Relaxed crystal structures

V5C2 (P-1), relaxed in r2SCAN:
{"group": "P-1", "cell": {"a": 5.016, "b": 7.295, "c": 4.538, "alpha": 90.33, "beta": 88.69, "gamma": 108.08}, "sites": [["V", "2i", 0.3542, -0.0015, 0.268], ["V", "2i", 0.536, 0.4002, 0.264], ["V", "2i", 0.1246, 0.5879, 0.2383], ["V", "2i", 0.7286, 0.7915, 0.2173], ["V", "2i", 0.9459, 0.1688, 0.2461], ["C", "2i", 0.1884, 0.3877, 0.4997], ["C", "2i", 0.3835, 0.799, -0.012]]}

V5C2 (C2/c), relaxed in OFR2:
{"group": "C2/c", "cell": {"a": 11.261, "b": 4.945, "c": 5.331, "beta": 97.27}, "sites": [["V", "4e", 0, 0.0845, 0.25], ["V", "8f", 0.0914, 0.4151, 0.9216], ["V", "8f", 0.2163, 0.1083, 0.2945], ["C", "8f", 0.1054, 0.2096, 0.5855]]}

V5C2 (P-1), relaxed in OFR2:
{"group": "P-1", "cell": {"a": 5.004, "b": 7.286, "c": 4.524, "alpha": 90.32, "beta": 88.77, "gamma": 108}, "sites": [["V", "2i", 0.3529, -0.0014, 0.2695], ["V", "2i", 0.5363, 0.4007, 0.263], ["V", "2i", 0.1245, 0.5877, 0.2369], ["V", "2i", 0.7278, 0.7919, 0.2175], ["V", "2i", 0.9467, 0.1674, 0.2469], ["C", "2i", 0.188, 0.3877, 0.4996], ["C", "2i", 0.3825, 0.7994, -0.0131]]}
